Relaxed point defects in LaPdCuSi2 (I-4m2)

Each is one defect in a periodic cell, named by the atoms that it adds and removes. Nearby atoms may have rearranged, and its site needn't be the most stable one. Unless it was free, the lattice is the bulk crystal's, which may come from another functional.

One Pd vacancy (Cu10La10Pd9Si20), relaxed in r2SCAN:
49
Lattice="-8.4506 4.2253 0 -6.338 -6.338 -4.9662 -4.2253 0 9.9325" pbc="T T T"
La -6.335 -6.295 -4.877
Si -8.479 -4.224 -3.728
Pd -10.598 -4.217 -2.481
Cu -12.674 -2.119 -2.478
Cu -8.448 -2.101 -2.481
Pd -10.522 -0.005 -2.48
Si -14.788 -2.148 -1.24
Si -10.561 -2.115 -1.213
Si -6.333 -2.084 -1.239
Si -10.545 2.122 -1.208
La -8.41 -4.23 -0.088
La -12.714 -0.004 -0.087
La -8.448 -0.002 -0.003
La -4.231 0.003 -0.003
Si -14.788 -2.11 1.195
Si -10.563 -2.118 1.206
Si -6.347 -2.115 1.192
Si -10.577 2.088 1.211
Si -6.35 2.104 1.214
Cu -10.546 -4.223 2.484
Pd -16.898 -2.076 2.478
Pd -12.673 -2.125 2.479
Pd -8.453 -2.147 2.478
Pd -4.232 -2.123 2.459
Cu -14.783 0.003 2.468
Cu -10.58 -0.026 2.489
Cu -6.356 0.001 2.495
Cu -2.121 -0.009 2.483
Pd -8.468 2.067 2.478
Si -12.674 -0.01 3.75
Si -4.241 -0.01 3.741
Si -12.668 -4.22 3.772
Si -8.444 -4.225 3.784
Si -8.464 -0.033 3.757
La -14.786 -2.109 4.971
La -6.333 -2.111 4.972
La -10.563 2.113 4.956
La -6.342 2.109 4.965
La -10.558 -2.151 5.05
Si -8.423 -4.221 6.213
Si -12.665 0.021 6.178
Si -8.439 0.01 6.191
Si -4.215 0.012 6.173
Pd -10.564 0.035 7.444
Cu -8.439 -2.104 7.459
Pd -6.319 0.006 7.466
Cu -12.667 2.142 7.467
Cu -8.456 2.118 7.453
Si -10.567 2.145 8.72
